Relaxed surfaces of Pd5Cu2Ga (Pbam)

Miller indices refer to the conventional cell with roughly a = 5.3 Å, b = 10.3 Å, c = 4.1 Å. A slab's termination, or an adsorbate's site, needn't be the most stable one. Unless it was free, the lattice is the bulk crystal's, which may come from another functional.

A (201) slab (20 Cu, 10 Ga and 50 Pd atoms), relaxed in r2SCAN:
80
Lattice="9.7225 0 0 0 10.3198 0 0 0 24.0546" pbc="T T F"
Pd 6.025 7.587 7.172
Pd 1.164 7.892 7.172
Cu 3.661 6.586 7.325
Cu 8.522 8.894 7.325
Pd 8.582 6.272 7.367
Pd 3.721 9.208 7.367
Ga 1.514 0.019 7.622
Ga 6.375 5.141 7.622
Pd 1.488 5.206 7.699
Pd 6.35 10.273 7.699
Pd 8.94 1.101 7.853
Pd 1.672 2.475 7.902
Pd 6.533 2.685 7.902
Pd 4.079 4.059 7.853
Cu 4.109 1.421 7.964
Cu 8.971 3.739 7.964
Pd 2.616 7.615 9.405
Pd 7.477 7.865 9.405
Pd 5.134 6.296 9.515
Cu 0.252 6.568 9.509
Cu 5.113 8.912 9.509
Pd 0.273 9.184 9.515
Ga 7.773 0.006 9.814
Ga 2.912 5.154 9.814
Pd 7.773 5.176 9.844
Pd 2.912 10.304 9.844
Pd 5.532 1.148 10.125
Cu 0.687 1.405 10.088
Cu 5.548 3.755 10.088
Pd 0.671 4.012 10.125
Pd 8.019 2.466 10.167
Pd 3.158 2.694 10.167
Pd 8.946 7.625 11.634
Pd 4.085 7.855 11.634
Cu 6.548 6.571 11.705
Cu 1.687 8.908 11.705
Pd 1.736 6.297 11.753
Pd 6.597 9.183 11.753
Ga 4.349 0 12.027
Pd 9.21 0 12.027
Pd 4.349 5.16 12.027
Ga 9.21 5.16 12.027
Pd 2.1 1.137 12.302
Cu 7.011 1.411 12.35
Cu 2.149 3.748 12.35
Pd 6.961 4.023 12.302
Pd 4.612 2.465 12.42
Pd 9.474 2.695 12.42
Pd 8.026 6.308 13.93
Pd 5.539 7.626 13.887
Pd 0.678 7.853 13.887
Pd 3.165 9.172 13.93
Cu 3.149 6.565 13.966
Cu 8.01 8.915 13.966
Pd 5.785 0.016 14.211
Pd 0.924 5.144 14.211
Ga 5.785 5.166 14.241
Ga 0.924 10.314 14.241
Pd 8.424 1.136 14.54
Cu 3.584 1.408 14.546
Cu 8.445 3.752 14.546
Pd 3.563 4.024 14.54
Pd 1.22 2.455 14.65
Pd 6.081 2.705 14.65
Cu 9.449 6.58 16.091
Cu 4.588 8.899 16.091
Pd 4.618 6.261 16.202
Pd 2.164 7.635 16.153
Pd 7.025 7.845 16.153
Pd 9.479 9.218 16.202
Pd 2.348 0.047 16.356
Pd 7.209 5.113 16.356
Ga 2.322 5.179 16.432
Ga 7.184 10.3 16.432
Pd 4.976 1.112 16.687
Cu 0.175 1.426 16.73
Cu 5.037 3.734 16.73
Pd 0.115 4.048 16.687
Pd 7.533 2.427 16.883
Pd 2.672 2.732 16.883

A (041) slab (20 Cu, 10 Ga and 50 Pd atoms), relaxed in r2SCAN:
80
Lattice="5.309 0 0 0 19.2838 0 0 0 23.2424" pbc="T T F"
Pd 0.865 1.688 7.182
Pd 4.83 4.129 7.24
Ga 2.65 8.998 7.239
Pd 1.789 11.33 7.182
Pd 3.133 13.771 7.24
Ga 0.004 18.64 7.239
Pd 2.17 4.205 7.33
Cu 0.891 6.499 7.27
Pd 5.29 9.007 7.303
Pd 0.484 13.847 7.33
Cu 1.763 16.141 7.27
Pd 2.674 18.649 7.303
Cu 3.494 1.87 7.378
Pd 3.583 6.67 7.37
Cu 4.47 11.511 7.378
Pd 4.381 16.312 7.37
Pd 4.727 0.656 9.321
Pd 1.715 7.878 9.315
Pd 3.237 10.298 9.321
Pd 0.94 17.519 9.315
Cu 0.905 3.113 9.352
Ga 2.604 5.523 9.392
Cu 1.75 12.755 9.352
Ga 0.05 15.165 9.392
Pd 5.268 5.56 9.498
Cu 4.418 8.007 9.505
Pd 2.696 15.202 9.498
Cu 3.546 17.649 9.505
Pd 2.074 0.812 9.554
Pd 3.61 3.227 9.597
Pd 0.58 10.454 9.554
Pd 4.354 12.869 9.597
Pd 1.726 4.422 11.513
Pd 3.216 6.816 11.47
Cu 1.781 9.266 11.508
Pd 0.929 14.064 11.513
Pd 4.748 16.458 11.47
Cu 0.873 18.908 11.508
Pd 0 2.082 11.621
Ga 2.655 2.082 11.621
Ga 0 11.724 11.621
Pd 2.655 11.724 11.621
Cu 4.436 4.54 11.735
Pd 4.38 9.385 11.729
Cu 3.528 14.182 11.735
Pd 3.583 19.027 11.729
Pd 0.561 6.99 11.773
Pd 2.093 16.632 11.773
Pd 1.7 0.938 13.645
Pd 0.955 10.579 13.645
Pd 3.235 3.353 13.688
Cu 1.763 5.8 13.738
Pd 2.613 8.247 13.745
Pd 4.729 12.995 13.688
Cu 0.891 15.442 13.738
Pd 0.042 17.889 13.745
Cu 4.404 1.052 13.891
Pd 0.582 3.508 13.922
Pd 4.369 5.929 13.928
Ga 5.259 8.284 13.85
Cu 3.559 10.694 13.891
Pd 2.072 13.15 13.922
Pd 3.594 15.571 13.928
Ga 2.705 17.926 13.85
Cu 1.815 2.295 15.864
Pd 2.635 4.799 15.94
Pd 0.928 7.137 15.872
Pd 4.825 9.602 15.912
Cu 0.839 11.937 15.864
Pd 0.019 14.441 15.94
Pd 1.726 16.779 15.872
Pd 3.139 19.244 15.912
Pd 0.479 0.036 16.003
Ga 5.305 4.809 16.003
Cu 3.546 7.307 15.972
Pd 2.176 9.678 16.003
Ga 2.659 14.451 16.003
Cu 4.418 16.949 15.972
Pd 4.444 2.477 16.061
Pd 3.52 12.119 16.061

A (001) slab (12 Cu, 6 Ga and 30 Pd atoms), relaxed in r2SCAN with the first 16 atoms held:
48
Lattice="5.309 0 0 0 10.3198 0 0 0 24.4613" pbc="T T F"
Pd 0 0 11.213
Ga 2.655 0 11.213
Pd 3.179 2.452 11.213
Pd 0.525 2.708 11.213
Ga 0 5.16 11.213
Pd 2.655 5.16 11.213
Pd 4.784 7.612 11.213
Pd 2.13 7.868 11.213
Pd 1.701 1.145 13.249
Cu 4.402 1.387 13.249
Cu 1.747 3.773 13.249
Pd 4.356 4.015 13.249
Pd 0.953 6.305 13.249
Cu 3.562 6.547 13.249
Cu 0.907 8.933 13.249
Pd 3.608 9.175 13.249
Ga 2.655 0 7.085
Ga 0 5.16 7.085
Pd 0 0 7.195
Pd 3.309 2.374 7.152
Pd 0.654 2.786 7.152
Pd 2.655 5.16 7.195
Pd 4.655 7.534 7.152
Pd 2 7.946 7.152
Pd 1.73 1.157 9.159
Cu 4.431 1.379 9.198
Cu 1.777 3.781 9.198
Pd 4.384 4.003 9.159
Pd 0.925 6.316 9.159
Cu 3.532 6.539 9.198
Cu 0.878 8.941 9.198
Pd 3.579 9.163 9.159
Pd 0 0 15.271
Ga 2.655 0 15.287
Pd 3.185 2.467 15.301
Pd 0.531 2.693 15.301
Ga 0 5.16 15.287
Pd 2.655 5.16 15.271
Pd 4.778 7.627 15.301
Pd 2.124 7.853 15.301
Pd 1.743 1.107 17.297
Cu 4.447 1.389 17.262
Cu 1.792 3.771 17.262
Pd 4.397 4.053 17.297
Pd 0.912 6.267 17.297
Cu 3.517 6.549 17.262
Cu 0.862 8.931 17.262
Pd 3.567 9.213 17.297

A (031) slab (16 Cu, 8 Ga and 40 Pd atoms), relaxed in r2SCAN with the first 25 atoms held:
64
Lattice="5.309 0 0 0 15.9927 0 0 0 24.5374" pbc="T T F"
Pd 2.13 14.847 10.268
Pd 0.953 12.283 10.388
Cu 3.562 12.439 10.573
Ga 0 9.989 10.828
Pd 2.655 9.989 10.828
Cu 1.747 7.538 11.082
Pd 4.356 7.694 11.267
Pd 3.179 5.13 11.387
Pd 0.525 5.295 11.582
Pd 1.701 2.731 11.702
Cu 4.402 2.887 11.887
Pd 0 0.437 12.142
Ga 2.655 0.437 12.142
Cu 0.907 13.979 12.396
Pd 3.608 14.135 12.581
Pd 4.784 11.571 12.701
Pd 2.13 11.736 12.896
Pd 0.953 9.172 13.016
Cu 3.562 9.328 13.201
Ga 0 6.878 13.456
Pd 2.655 6.878 13.456
Cu 1.747 4.427 13.71
Pd 4.356 4.583 13.895
Pd 3.179 2.019 14.015
Pd 0.525 2.184 14.21
Cu 0.938 4.075 7.346
Pd 3.613 4.309 7.447
Pd 2.235 1.846 7.6
Pd 4.887 1.791 7.556
Pd 0.914 15.376 7.807
Cu 3.548 15.57 7.974
Pd 2.684 13.1 8.237
Ga 5.308 13.099 8.184
Cu 1.742 10.65 8.514
Pd 4.373 10.815 8.631
Pd 3.137 8.283 8.805
Pd 1.768 5.889 9.021
Pd 0.49 8.404 8.955
Cu 4.464 6.061 9.199
Ga 2.559 3.529 9.49
Pd 5.252 3.586 9.59
Cu 0.922 1.114 9.76
Pd 3.619 1.271 9.985
Pd 4.777 14.683 10.079
Pd 1.679 15.601 14.307
Cu 4.378 15.754 14.528
Pd 0.034 13.304 14.736
Ga 2.688 13.345 14.795
Cu 0.951 10.848 14.998
Pd 3.621 11.008 15.15
Pd 4.692 8.395 15.346
Pd 2.049 8.551 15.622
Pd 0.884 6.013 15.659
Cu 3.501 6.157 15.79
Pd 2.572 3.728 16.051
Ga 5.243 3.741 16.114
Cu 1.746 1.262 16.315
Pd 4.375 1.457 16.486
Pd 3.086 14.951 16.674
Pd 0.426 15.047 16.769
Pd 1.695 12.529 16.953
Cu 4.357 12.702 17.036
Pd 0.002 10.291 17.262
Ga 2.689 10.25 17.292
